Relaxed crystal structures

CuTi2O5 (C2/c), relaxed in r2SCAN+U:
{"group": "C2/c", "cell": {"a": 10.345, "b": 5.025, "c": 6.914, "beta": 109.07}, "sites": [["Cu", "4a", 0, 0, 0], ["Ti", "8f", 0.1347, 0.4811, 0.2233], ["O", "4e", 0, 0.1966, 0.25], ["O", "8f", 0.0812, 0.3503, 0.9425], ["O", "8f", 0.2058, 0.1915, 0.6676]]}

Cu11Mn13O32 (R32), relaxed in r2SCAN+U:
{"group": "R32", "cell": {"a": 11.69, "c": 14.574}, "sites": [["Mn", "3a", 0, 0, 0], ["Mn", "9e", 0.2538, 0, 0.5], ["Mn", "9d", 0.4917, 0, 0], ["Mn", "18f", 0.9196, 0.0846, 0.826], ["Cu", "9e", 0.7466, 0, 0.5], ["Cu", "6c", 0, 0, 0.3823], ["Cu", "18f", 0.8291, 0.1557, 0.035], ["O", "6c", 0, 0, 0.2419], ["O", "18f", 0.2459, 0.9884, 0.2469], ["O", "18f", 0.1111, 0.9234, 0.4172], ["O", "18f", 0.6418, 0.0832, 0.0763], ["O", "18f", 0.3245, 0.1596, 0.8968], ["O", "18f", 0.9266, 0.8465, 0.1036]]}
